Relaxed structures from a DFT study of interstitial H in amorphous In-Ga oxide (In:Ga = 1:1)

They can include metastable forms and reference structures, such as a clean host or a free molecule. Learned potentials proposed many of the starting structures, and made any amorphous part.

A periodic cell (Ga36HIn36O108, charge +1), relaxed in r2SCAN:
181
Lattice="13.2056 0 0 0 13.2056 0 0 0 13.2056" pbc="T T T"
Ga 1.82 6.456 0.145
In 10.529 4.646 0.477
In 1.009 3.268 0.605
O 6.392 8.434 0.56
Ga 12.517 8.849 0.622
O 4.404 3.253 0.808
O 7.134 3.294 0.758
Ga 5.838 4.546 0.83
O 9.134 6.396 0.848
O 2.969 7.576 1.035
In 6.548 12.756 0.98
O 9.655 2.574 1.112
Ga 2.44 9.33 1.094
O 1.576 5.137 1.422
O 11.855 11.048 1.398
O 4.545 0.13 1.515
O 1.712 11.919 1.45
In 11.337 1.491 1.618
O 0.694 9.428 1.725
Ga 7.494 9.467 1.655
O 2.147 1.859 1.824
O 9.313 9.228 1.8
O 7.757 11.281 1.753
Ga 3.99 1.867 1.996
O 5.421 5.853 2.023
In 4.896 7.935 2.04
Ga 9.992 7.505 2.066
O 11.762 8.031 2.091
O 3.819 9.9 2.148
In 9.804 11.244 2.339
O 12.914 2.698 2.417
Ga 0.212 11.488 2.446
In 8.107 2.531 2.542
O 10.788 5.187 2.456
O 10.16 0.096 2.652
O 6.997 0.814 2.704
In 3.644 11.855 2.678
O 12.901 0.042 2.95
Ga 0.903 1.431 3.126
O 6.52 8.911 3.108
O 7.202 4.279 3.339
In 2.328 5.812 3.343
Ga 12.969 8.646 3.425
In 12.087 4.185 3.709
O 3.815 7.279 3.716
O 4.495 1.872 3.794
Ga 5.67 5.262 3.772
O 9.309 7.198 3.758
In 9.027 5.142 3.899
O 0.872 7.307 3.896
O 9.633 3.085 3.967
O 3.94 4.561 4.05
O 0.223 10.469 4.037
Ga 5.922 0.695 4.191
O 2.282 12.27 4.208
O 5.026 12.253 4.372
In 11.229 0.021 4.454
O 0.847 4.667 4.544
O 10.38 11.151 4.489
Ga 7.066 8.364 4.739
O 1.633 1.762 4.752
O 6.475 6.611 4.817
O 11.745 8.703 4.909
O 12.014 2.411 5.027
O 11.497 5.627 5.18
Ga 4.148 3.164 5.286
Ga 10.138 7.811 5.308
O 7.568 11.777 5.297
Ga 2.702 0.424 5.439
O 8.619 9 5.499
Ga 1.568 11.022 5.5
Ga 10.206 2.45 5.587
In 3.964 8.053 5.572
Ga 11.983 10.495 5.633
O 9.672 0.69 5.724
O 6.761 1.282 5.727
In 0.164 6.476 5.687
Ga 5.829 11.148 5.651
O 5.736 9.283 5.755
O 12.508 12.386 5.798
O 5.79 3.851 5.879
O 8.813 5.298 5.92
Ga 9.075 10.746 5.866
In 0.692 3.183 6.05
O 2.876 9.788 6.144
O 3.842 1.523 6.346
O 2.253 6.875 6.346
Ga 8.048 0.141 6.455
O 2.939 3.855 6.735
In 6.892 5.637 6.669
O 0.32 10.292 6.738
O 2.094 12.454 6.765
O 4.819 6.606 7.044
O 10.408 7.351 7.034
Ga 6.644 2.704 7.143
In 10.57 5.181 7.074
O 10.66 10.371 7.063
O 10.226 3.1 7.253
Ga 3.234 5.603 7.302
O 5.439 11.669 7.396
O 12.973 4.697 7.481
O 13.179 7.619 7.471
O 8.591 11.773 7.533
O 0.46 1.842 7.581
In 1.619 8.903 7.639
In 13.036 13.097 7.662
O 7.826 1.308 8.042
O 7.435 7.215 7.994
Ga 3.457 2.285 8.077
O 7.352 4.196 8.114
In 3.519 12.01 8.238
O 11.014 0.06 8.431
O 5.245 2.646 8.425
In 11.416 8.618 8.362
Ga 10.248 11.603 8.586
In 5.588 7.914 8.659
In 9.77 1.791 8.843
O 3.392 8.262 8.834
In 6.991 11.281 8.881
O 10.168 5.743 9.028
O 2.543 5.819 9.013
In 0.413 6.154 8.974
H 3.132 7.294 9.023
In 13.08 3.165 9.126
O 3.528 0.654 9.157
Ga 8.805 7.016 9.177
O 2.244 2.927 9.35
O 0.895 12.421 9.312
O 9.667 8.576 9.53
O 11.548 10.547 9.611
O 6.307 9.539 9.708
O 1.198 9.596 9.655
O 11.03 3.273 9.829
In 6.063 1.427 9.861
O 5.374 6.303 9.908
O 12.464 7.556 9.933
In 6.55 4.635 10.014
Ga 0.077 10.987 10.112
O 3.81 11.079 10.051
O 8.919 11.458 10.075
O 6.327 12.667 10.222
In 1.801 1.01 10.422
O 13.062 1.574 10.483
O 0.51 4.708 10.452
Ga 2.41 4.431 10.568
Ga 10.121 4.858 10.62
O 7.282 2.854 10.689
O 8.258 5.958 10.717
In 2.957 9.32 10.741
O 9.666 1.081 10.909
O 4.358 4.159 10.998
In 9.851 9.745 11.224
Ga 4.523 6.306 11.545
In 4.536 12.492 11.456
Ga 8.933 12.699 11.496
In 11.455 2.118 11.644
O 4.472 8.221 11.637
O 4.961 1.335 11.714
Ga 12.126 7.243 11.653
O 2.7 5.968 11.817
O 11.055 5.837 11.93
In 6.122 9.532 11.869
O 9.675 3.715 11.998
O 8.122 8.889 11.963
O 13.193 11.39 11.98
O 2.548 13.044 11.968
O 2.178 2.923 12.076
Ga 4.038 2.806 12.223
O 11.404 8.847 12.373
In 8.214 2.355 12.472
O 10.027 11.509 12.459
O 6.015 5.695 12.557
In 7.79 6.926 12.595
O 2.398 10.095 12.621
O 7.833 0.31 12.739
O 5.619 11.334 12.795
Ga 1.633 11.766 12.823
O 0.3 7.424 12.913
Ga 11.715 11.958 12.958
O 11.871 0.546 13.079
O 12.22 3.327 13.19

A periodic cell (Ga36HIn36O108, charge +1), relaxed in HSE06:
181
Lattice="13.2056 0 0 0 13.2056 0 0 0 13.2056" pbc="T T T"
Ga 1.848 6.45 0.157
In 10.543 4.646 0.476
In 1.012 3.289 0.62
O 6.386 8.463 0.561
Ga 12.539 8.773 0.608
O 4.44 3.231 0.805
O 7.164 3.35 0.753
Ga 5.833 4.562 0.83
O 9.162 6.419 0.835
O 2.988 7.607 1
In 6.554 12.769 0.962
O 9.65 2.57 1.12
Ga 2.438 9.35 1.079
O 1.606 5.145 1.444
O 11.837 11.084 1.423
O 1.705 11.9 1.445
O 4.553 0.126 1.527
In 11.325 1.493 1.621
O 0.686 9.407 1.702
Ga 7.481 9.489 1.665
O 7.757 11.3 1.746
O 2.149 1.877 1.838
O 9.296 9.249 1.825
Ga 3.993 1.864 1.999
O 5.408 5.86 2.031
In 4.885 7.941 2.039
Ga 9.978 7.531 2.069
O 11.754 8.025 2.087
O 3.82 9.915 2.126
O 12.902 2.69 2.414
In 9.799 11.254 2.36
Ga 0.203 11.493 2.447
In 8.097 2.565 2.539
O 10.783 5.138 2.46
O 10.178 0.095 2.663
O 6.994 0.848 2.678
In 3.652 11.854 2.681
O 12.914 0.041 2.968
Ga 0.897 1.439 3.126
O 6.521 8.889 3.102
O 7.215 4.314 3.336
In 2.327 5.805 3.384
Ga 12.964 8.641 3.424
In 12.097 4.18 3.711
O 3.785 7.302 3.708
O 4.51 1.886 3.789
Ga 5.677 5.274 3.773
O 9.339 7.182 3.763
In 9.042 5.139 3.919
O 0.833 7.278 3.899
O 9.591 3.083 3.992
O 0.239 10.46 4.023
O 3.954 4.578 4.084
Ga 5.932 0.701 4.177
O 2.311 12.255 4.22
O 5.063 12.246 4.336
In 11.232 0.016 4.455
O 0.848 4.642 4.548
O 10.375 11.155 4.492
Ga 7.045 8.364 4.746
O 1.601 1.744 4.766
O 6.455 6.615 4.841
O 11.727 8.725 4.89
O 12.004 2.414 5.018
O 11.515 5.583 5.204
Ga 4.17 3.161 5.299
Ga 10.133 7.831 5.311
O 7.587 11.771 5.298
Ga 2.675 0.42 5.453
O 8.607 8.996 5.495
Ga 1.577 11.003 5.493
Ga 10.206 2.447 5.586
In 3.953 8.034 5.576
Ga 11.979 10.493 5.636
Ga 5.848 11.15 5.623
O 9.688 0.687 5.724
O 6.761 1.26 5.727
In 0.17 6.449 5.7
O 5.713 9.292 5.722
O 12.495 12.382 5.801
O 5.813 3.835 5.893
O 8.799 5.325 5.93
Ga 9.078 10.74 5.869
In 0.668 3.17 6.056
O 2.851 9.746 6.142
O 3.827 1.516 6.335
O 2.261 6.819 6.309
Ga 8.062 0.142 6.451
In 6.885 5.637 6.686
O 0.316 10.293 6.722
O 2.971 3.841 6.758
O 2.111 12.423 6.767
O 10.441 7.348 7.021
In 10.546 5.185 7.074
O 4.815 6.623 7.061
O 10.652 10.361 7.064
Ga 6.651 2.691 7.158
O 10.225 3.108 7.246
Ga 3.241 5.595 7.305
O 5.464 11.651 7.37
O 13.009 4.689 7.489
O 0 7.618 7.465
O 8.585 11.767 7.537
O 0.429 1.842 7.588
In 1.602 8.931 7.655
In 13.006 13.101 7.652
O 7.865 1.328 8.025
O 7.423 7.209 8.022
Ga 3.457 2.285 8.077
O 7.307 4.205 8.138
In 3.582 12.026 8.199
O 11.001 0.044 8.425
O 5.253 2.579 8.422
In 11.411 8.595 8.371
Ga 10.236 11.589 8.588
In 5.58 7.912 8.68
In 9.801 1.787 8.831
O 3.374 8.27 8.829
In 6.993 11.284 8.879
O 10.121 5.718 9.023
O 2.557 5.826 9.012
In 0.449 6.149 8.956
H 3.122 7.307 9.015
O 3.469 0.643 9.118
In 13.106 3.175 9.144
Ga 8.783 7.005 9.214
O 0.811 12.429 9.311
O 2.251 2.917 9.368
O 9.68 8.546 9.553
O 11.53 10.525 9.607
O 1.186 9.606 9.665
O 6.294 9.553 9.7
O 11.048 3.267 9.826
In 6.083 1.451 9.9
O 5.381 6.31 9.925
O 12.469 7.522 9.91
In 6.551 4.648 10.04
O 3.784 11.099 10.019
Ga 0.048 10.983 10.121
O 8.91 11.46 10.079
O 6.266 12.681 10.155
In 1.777 0.961 10.373
O 0.528 4.724 10.441
O 13.083 1.608 10.512
Ga 2.42 4.424 10.587
Ga 10.14 4.84 10.617
O 7.27 2.875 10.733
O 8.249 5.957 10.749
In 2.958 9.349 10.724
O 9.687 1.086 10.895
O 4.375 4.154 10.998
In 9.851 9.733 11.23
In 4.52 12.493 11.428
Ga 8.967 12.71 11.494
Ga 4.526 6.339 11.552
Ga 12.136 7.219 11.629
O 4.475 8.254 11.605
O 4.929 1.327 11.697
In 11.465 2.124 11.651
O 2.722 5.968 11.828
O 11.062 5.822 11.921
In 6.127 9.542 11.866
O 2.533 13.037 11.94
O 9.702 3.701 12.002
O 8.115 8.882 11.951
O 13.182 11.406 11.984
O 2.188 2.983 12.112
Ga 4.036 2.811 12.223
O 11.428 8.827 12.358
O 10.042 11.5 12.436
In 8.23 2.368 12.492
O 6.004 5.736 12.579
In 7.79 6.935 12.612
O 2.388 10.104 12.603
O 7.832 0.323 12.709
O 5.636 11.36 12.752
Ga 1.625 11.771 12.817
O 0.301 7.368 12.905
Ga 11.713 11.958 12.978
O 11.829 0.55 13.084
O 12.231 3.333 13.194

A periodic cell (Ga36HIn36O108, charge +1), relaxed in r2SCAN:
181
Lattice="13.2056 0 0 0 13.2056 0 0 0 13.2056" pbc="T T T"
Ga 1.875 6.457 0.152
In 10.415 4.677 0.486
O 6.31 8.405 0.498
Ga 12.558 8.838 0.634
In 0.922 3.315 0.674
O 4.32 3.23 0.79
O 7.032 3.201 0.772
Ga 5.78 4.503 0.774
O 9.108 6.461 0.881
O 3.028 7.601 0.988
Ga 2.474 9.351 1.047
In 6.549 12.779 1.001
O 9.61 2.608 1.057
O 11.874 11.05 1.434
O 1.721 11.918 1.438
O 4.531 0.152 1.521
O 1.541 5.18 1.452
Ga 7.553 9.453 1.492
In 11.301 1.541 1.627
O 0.736 9.424 1.711
O 7.773 11.273 1.69
O 9.36 9.242 1.821
O 2.104 1.889 1.859
Ga 3.95 1.872 2.037
O 5.406 5.837 1.957
Ga 10.009 7.519 2.115
In 4.911 7.948 2.06
O 11.798 8.012 2.101
O 3.83 9.903 2.151
In 9.798 11.252 2.34
In 8.066 2.534 2.539
O 12.868 2.753 2.454
O 10.725 5.202 2.475
Ga 0.224 11.539 2.457
O 10.133 0.126 2.647
In 3.652 11.857 2.688
O 7.007 0.79 2.752
O 12.869 0.077 2.976
O 6.642 8.838 2.993
Ga 0.861 1.468 3.161
O 7.144 4.265 3.345
In 2.32 5.825 3.376
Ga 12.989 8.674 3.425
Ga 5.621 5.305 3.725
O 3.886 7.213 3.738
O 4.488 1.877 3.813
In 12.041 4.28 3.756
O 9.301 7.201 3.793
In 8.931 5.156 3.923
O 0.922 7.364 3.906
O 9.579 3.095 3.988
O 3.918 4.539 4.027
O 0.206 10.492 4.024
Ga 5.911 0.704 4.228
O 2.252 12.324 4.17
O 5.033 12.252 4.378
In 11.172 0 4.463
O 10.388 11.146 4.487
O 0.8 4.735 4.574
Ga 7.154 8.345 4.658
O 1.6 1.796 4.78
O 6.52 6.59 4.778
O 11.775 8.68 4.95
O 11.987 2.556 5.074
O 11.462 5.787 5.234
Ga 4.127 3.192 5.308
O 7.607 11.775 5.301
Ga 2.68 0.445 5.44
Ga 10.192 7.712 5.368
O 8.667 8.966 5.525
Ga 1.593 11.023 5.462
Ga 10.183 2.489 5.619
In 4.013 8.045 5.595
O 5.78 9.274 5.606
Ga 12.011 10.492 5.644
Ga 5.866 11.12 5.615
In 0.17 6.578 5.695
O 9.665 0.722 5.759
O 6.736 1.269 5.786
O 12.485 12.404 5.803
O 5.763 3.847 5.922
Ga 9.095 10.716 5.878
O 8.825 5.335 5.954
O 2.879 9.776 5.966
In 0.677 3.234 6.072
O 3.83 1.547 6.335
O 2.246 6.885 6.39
Ga 8.041 0.129 6.481
In 6.859 5.657 6.674
O 0.363 10.298 6.727
O 2.14 12.428 6.742
O 2.9 3.878 6.766
O 4.803 6.573 7.029
O 10.691 10.4 7.075
Ga 6.591 2.716 7.188
In 10.557 5.199 7.158
O 10.352 7.365 7.166
O 10.231 3.106 7.314
Ga 3.22 5.639 7.406
O 5.504 11.62 7.376
O 12.883 4.696 7.535
O 13.187 7.671 7.498
O 0.456 1.83 7.563
In 1.716 8.895 7.604
O 8.604 11.765 7.553
In 13.009 13.087 7.666
O 7.336 7.249 7.995
O 7.798 1.303 8.101
Ga 3.397 2.274 8.056
O 7.376 4.185 8.091
In 3.592 11.932 8.192
In 11.45 8.689 8.381
O 10.995 0.09 8.475
O 5.172 2.685 8.5
O 3.549 8.711 8.614
Ga 10.242 11.621 8.619
In 5.465 7.863 8.766
In 9.745 1.81 8.89
In 7.017 11.246 8.902
In 0.417 6.181 8.969
O 3.5 0.617 9.058
In 13.081 3.145 9.119
O 2.462 5.719 9.078
O 9.899 5.656 9.104
Ga 8.784 7.19 9.108
O 0.889 12.33 9.266
O 2.188 2.866 9.391
O 9.649 8.725 9.514
O 11.549 10.576 9.638
O 1.114 9.462 9.694
In 6.095 1.407 9.847
O 5.26 6.051 9.803
O 6.416 9.495 9.757
O 12.284 7.427 9.903
O 11.049 3.255 9.967
In 6.929 4.816 10.033
H 4.554 3.585 10.109
Ga 0.092 10.923 10.131
O 3.757 11.161 10.091
O 8.933 11.53 10.12
O 6.294 12.646 10.206
In 1.79 0.86 10.302
O 13.062 1.47 10.384
O 0.394 4.705 10.475
Ga 2.256 4.408 10.605
In 2.986 9.309 10.6
O 7.21 2.897 10.688
Ga 10.32 4.861 10.673
O 8.027 6.469 10.702
O 4.203 3.942 10.946
O 9.675 1.165 11.005
In 9.851 9.783 11.278
O 4.536 8.195 11.444
Ga 4.541 6.32 11.475
In 4.533 12.488 11.488
Ga 8.947 12.739 11.556
O 4.928 1.321 11.688
In 11.583 1.977 11.66
Ga 12.179 7.264 11.668
O 2.778 5.848 11.874
In 6.138 9.58 11.851
O 9.255 4.157 11.998
O 11.184 5.811 12.008
O 0.022 11.386 11.985
O 2.535 13.11 11.991
O 2.05 2.973 12.139
Ga 3.861 2.633 12.291
O 8.176 9.104 12.269
O 11.457 8.868 12.373
In 8.213 2.423 12.45
O 5.987 5.613 12.477
O 10.072 11.567 12.491
O 2.483 10.108 12.564
O 7.798 0.359 12.732
In 7.734 7.006 12.669
O 5.609 11.345 12.832
Ga 1.676 11.759 12.808
O 0.381 7.454 12.879
Ga 11.771 11.941 12.997
O 11.97 0.525 13.159
O 12.104 3.288 13.202

A periodic cell (Ga36HIn36O108, charge +1), relaxed in HSE06:
181
Lattice="13.2056 0 0 0 13.2056 0 0 0 13.2056" pbc="T T T"
O 12.185 3.332 0.021
Ga 1.886 6.441 0.166
In 10.502 4.664 0.499
O 6.362 8.46 0.541
Ga 12.574 8.765 0.603
In 0.963 3.315 0.684
O 4.399 3.212 0.789
O 7.125 3.348 0.775
Ga 5.789 4.555 0.791
O 9.143 6.437 0.861
O 3.031 7.633 0.938
Ga 2.46 9.374 1.012
In 6.557 12.791 0.987
O 9.622 2.595 1.132
O 11.843 11.102 1.426
O 1.706 11.904 1.425
O 4.546 0.146 1.539
O 1.598 5.169 1.475
In 11.306 1.519 1.638
Ga 7.493 9.493 1.629
O 0.717 9.404 1.677
O 7.763 11.305 1.735
O 9.306 9.253 1.826
O 2.13 1.897 1.874
Ga 3.973 1.873 2.04
O 5.398 5.862 1.994
In 4.876 7.958 2.049
Ga 9.989 7.539 2.091
O 11.77 8.03 2.083
O 3.826 9.928 2.096
In 9.804 11.258 2.349
Ga 0.206 11.523 2.437
O 12.882 2.714 2.451
O 10.758 5.158 2.484
In 8.068 2.586 2.56
O 10.157 0.111 2.668
O 6.989 0.854 2.718
In 3.646 11.857 2.682
O 12.89 0.062 2.972
O 6.55 8.871 3.07
Ga 0.877 1.449 3.162
O 7.182 4.321 3.374
In 2.313 5.809 3.417
Ga 12.97 8.656 3.421
In 12.069 4.216 3.749
Ga 5.643 5.31 3.749
O 3.81 7.269 3.714
O 4.505 1.899 3.815
O 9.33 7.199 3.777
In 8.999 5.162 3.946
O 0.842 7.3 3.906
O 9.562 3.106 4.018
O 0.215 10.472 3.998
O 3.943 4.571 4.079
Ga 5.918 0.71 4.213
O 2.277 12.301 4.181
O 5.046 12.255 4.354
In 11.192 0.001 4.462
O 10.369 11.15 4.486
O 0.82 4.672 4.574
Ga 7.067 8.365 4.726
O 1.59 1.76 4.794
O 6.446 6.622 4.834
O 11.732 8.711 4.906
O 11.987 2.465 5.05
O 11.491 5.652 5.23
Ga 4.144 3.186 5.327
Ga 10.141 7.799 5.344
O 7.589 11.774 5.302
Ga 1.58 10.999 5.448
Ga 2.676 0.424 5.454
O 8.615 8.987 5.517
Ga 10.19 2.457 5.603
In 3.975 8.016 5.594
Ga 11.992 10.486 5.641
Ga 5.848 11.139 5.619
O 9.665 0.699 5.749
In 0.161 6.501 5.71
O 5.725 9.29 5.681
O 6.735 1.259 5.781
O 12.482 12.385 5.79
O 5.78 3.833 5.948
Ga 9.079 10.735 5.87
O 8.789 5.404 5.955
O 2.831 9.724 5.957
In 0.668 3.196 6.08
O 3.825 1.53 6.34
O 2.249 6.82 6.349
Ga 8.039 0.133 6.476
In 6.849 5.656 6.699
O 0.341 10.289 6.71
O 2.143 12.394 6.742
O 2.933 3.85 6.787
In 10.535 5.201 7.107
O 4.797 6.58 7.06
O 10.418 7.368 7.083
O 10.66 10.386 7.065
Ga 6.594 2.701 7.206
O 10.184 3.123 7.264
Ga 3.216 5.62 7.4
O 5.493 11.646 7.372
O 12.955 4.686 7.517
O 0.006 7.652 7.476
O 8.581 11.772 7.546
O 0.425 1.828 7.588
In 1.69 8.914 7.611
In 12.992 13.089 7.638
O 7.817 1.331 8.095
Ga 3.399 2.265 8.072
O 7.331 4.194 8.127
O 7.329 7.184 8.108
In 3.605 11.981 8.185
O 10.99 0.061 8.428
In 11.443 8.642 8.372
O 5.188 2.626 8.529
O 3.509 8.689 8.629
Ga 10.228 11.602 8.6
In 5.442 7.905 8.735
In 9.798 1.796 8.841
In 7 11.258 8.895
O 10.002 5.69 9.049
In 0.449 6.171 8.951
O 3.413 0.623 9.058
In 13.101 3.164 9.145
O 2.487 5.719 9.077
Ga 8.783 7.106 9.201
O 0.791 12.385 9.283
O 2.194 2.88 9.405
O 9.675 8.634 9.532
O 11.522 10.545 9.619
O 1.122 9.537 9.672
O 6.354 9.53 9.739
O 11.058 3.273 9.847
In 6.194 1.443 9.895
O 5.294 6.181 9.898
O 12.376 7.46 9.892
In 6.812 4.813 10.032
H 4.528 3.506 10.079
Ga 0.05 10.946 10.129
O 3.757 11.193 10.064
O 8.919 11.496 10.094
O 6.284 12.675 10.167
In 1.728 0.874 10.31
O 13.053 1.577 10.499
O 0.422 4.737 10.476
Ga 2.283 4.422 10.611
Ga 10.256 4.857 10.633
In 2.979 9.363 10.585
O 7.208 2.962 10.784
O 8.237 6.166 10.803
O 9.662 1.128 10.913
O 4.255 3.938 10.905
In 9.871 9.762 11.247
Ga 4.532 6.436 11.54
O 4.501 8.293 11.523
In 4.527 12.516 11.452
Ga 8.966 12.733 11.514
Ga 12.168 7.226 11.635
O 4.951 1.326 11.685
In 11.472 2.12 11.666
O 2.809 5.85 11.891
In 6.15 9.602 11.859
O 9.65 3.776 11.998
O 11.096 5.835 11.967
O 13.195 11.436 11.976
O 2.528 13.113 11.967
O 8.153 8.988 12.07
O 2.113 3.023 12.166
Ga 3.909 2.662 12.28
O 11.474 8.844 12.349
O 10.057 11.534 12.448
In 8.22 2.404 12.509
O 5.973 5.709 12.526
O 2.427 10.127 12.535
O 7.823 0.354 12.719
In 7.76 7.012 12.675
O 5.636 11.388 12.784
Ga 1.651 11.781 12.792
O 0.35 7.365 12.884
Ga 11.733 11.977 12.983
O 11.823 0.57 13.107

A periodic cell (Ga36HIn36O108, charge +1), relaxed in r2SCAN:
181
Lattice="13.2056 0 0 0 13.2056 0 0 0 13.2056" pbc="T T T"
O 12.211 3.344 0.03
Ga 1.8 6.486 0.17
In 10.512 4.655 0.503
O 6.362 8.439 0.53
Ga 12.503 8.898 0.613
In 0.974 3.274 0.728
O 7.137 3.3 0.755
Ga 5.837 4.546 0.802
O 4.414 3.23 0.867
O 9.116 6.398 0.853
O 2.973 7.599 1.024
Ga 2.453 9.357 1.046
In 6.535 12.761 0.977
O 9.652 2.579 1.132
O 1.582 5.161 1.449
O 11.858 11.057 1.38
O 1.72 11.931 1.427
O 4.535 0.139 1.526
Ga 7.494 9.469 1.602
In 11.331 1.501 1.652
O 0.706 9.462 1.686
O 7.752 11.282 1.729
O 9.312 9.226 1.756
O 2.135 1.865 1.905
O 5.433 5.868 1.977
In 4.898 7.951 2.017
Ga 3.979 1.86 2.055
Ga 9.993 7.509 2.061
O 11.755 8.074 2.084
O 3.81 9.908 2.148
In 9.798 11.228 2.303
Ga 0.216 11.513 2.416
O 12.896 2.715 2.483
O 10.772 5.215 2.477
O 10.136 0.08 2.644
In 8.094 2.538 2.552
O 6.987 0.82 2.703
In 3.639 11.861 2.689
O 12.873 0.057 2.954
O 6.558 8.89 3.07
Ga 0.88 1.43 3.196
O 7.165 4.27 3.341
In 2.349 5.836 3.368
Ga 12.99 8.684 3.385
In 12.088 4.268 3.747
Ga 5.652 5.317 3.737
O 3.909 7.239 3.718
O 9.312 7.212 3.749
O 4.489 1.85 3.843
O 0.914 7.359 3.825
In 8.966 5.161 3.9
O 9.604 3.104 3.992
O 3.955 4.558 4.041
O 0.22 10.498 4.007
Ga 5.937 0.686 4.204
O 2.269 12.356 4.191
O 5.051 12.242 4.362
In 11.179 13.149 4.446
O 10.402 11.1 4.468
O 0.838 4.751 4.581
Ga 7.144 8.349 4.694
O 1.61 1.795 4.81
O 6.575 6.587 4.77
O 11.815 8.657 4.93
O 12.03 2.562 5.087
O 11.501 5.766 5.195
Ga 4.172 3.172 5.296
Ga 10.201 7.711 5.321
O 7.622 11.773 5.285
Ga 2.707 0.467 5.468
In 4.009 8.161 5.52
O 8.676 8.957 5.516
Ga 1.573 11.069 5.465
Ga 10.223 2.465 5.594
In 0.171 6.629 5.645
Ga 12.016 10.467 5.632
Ga 5.879 11.146 5.625
O 9.7 0.697 5.732
O 6.783 1.27 5.737
O 5.809 9.295 5.693
O 12.521 12.387 5.778
O 5.8 3.85 5.914
O 8.868 5.398 5.927
Ga 9.104 10.705 5.871
O 2.909 9.871 6.012
In 0.701 3.249 6.086
O 2.283 6.957 6.229
O 3.859 1.545 6.383
Ga 8.072 0.125 6.463
O 2.941 3.897 6.682
In 6.918 5.655 6.664
O 0.366 10.288 6.711
O 2.109 12.471 6.772
O 4.866 6.642 6.931
In 10.611 5.187 7.103
Ga 3.302 5.689 7.098
O 10.442 7.371 7.09
O 10.699 10.389 7.059
Ga 6.656 2.696 7.154
O 10.197 3.113 7.265
O 5.494 11.676 7.372
O 12.912 4.694 7.545
O 0.045 7.645 7.499
O 8.61 11.754 7.535
O 0.487 1.861 7.609
In 1.721 8.937 7.617
In 13.031 13.117 7.633
O 7.834 1.292 8.057
Ga 3.482 2.287 8.113
O 7.407 4.183 8.084
O 7.367 7.198 8.057
In 3.583 11.99 8.203
O 11.018 0.081 8.429
In 11.449 8.652 8.381
O 5.267 2.652 8.462
Ga 10.257 11.618 8.59
In 5.471 7.897 8.691
O 3.477 8.534 8.664
H 2.339 4.603 8.767
O 2.473 5.586 8.778
In 9.765 1.805 8.857
In 7.009 11.254 8.888
O 10.136 5.739 9.042
In 0.385 6.173 8.987
O 3.485 0.655 9.134
In 13.045 3.167 9.143
Ga 8.806 7.055 9.158
O 0.833 12.418 9.303
O 2.262 3.001 9.373
O 9.665 8.608 9.523
O 11.537 10.559 9.621
O 6.331 9.52 9.719
O 1.154 9.563 9.663
O 5.269 6.169 9.816
In 6.108 1.426 9.881
O 11.021 3.281 9.857
O 12.42 7.533 9.947
In 6.632 4.669 9.974
Ga 0.074 10.963 10.121
O 3.771 11.136 10.058
O 8.924 11.481 10.083
O 6.308 12.658 10.199
In 1.761 0.916 10.358
O 13.085 1.621 10.533
O 0.51 4.718 10.475
Ga 10.107 4.883 10.643
In 2.994 9.282 10.615
O 7.292 2.882 10.696
O 8.257 5.995 10.725
O 9.67 1.096 10.927
Ga 2.302 4.282 10.902
O 4.26 4.134 11.13
In 9.833 9.759 11.229
Ga 4.485 6.225 11.489
O 4.491 8.156 11.539
In 4.535 12.484 11.462
Ga 8.938 12.71 11.508
O 4.993 1.315 11.735
In 11.451 2.142 11.678
Ga 12.112 7.254 11.678
O 2.63 5.986 11.812
In 6.1 9.523 11.845
O 9.671 3.728 12.016
O 11.051 5.842 11.956
O 8.122 8.912 12.003
O 13.202 11.401 11.982
O 2.547 13.075 11.97
O 2.153 2.876 12.217
Ga 4.046 2.732 12.31
O 11.398 8.871 12.362
In 8.218 2.36 12.48
O 6.011 5.68 12.513
O 10.031 11.525 12.471
In 7.767 6.937 12.603
O 2.45 10.094 12.559
O 7.818 0.319 12.732
O 5.618 11.327 12.798
Ga 1.663 11.752 12.795
O 0.277 7.44 12.936
Ga 11.724 11.983 12.947
O 11.864 0.569 13.101
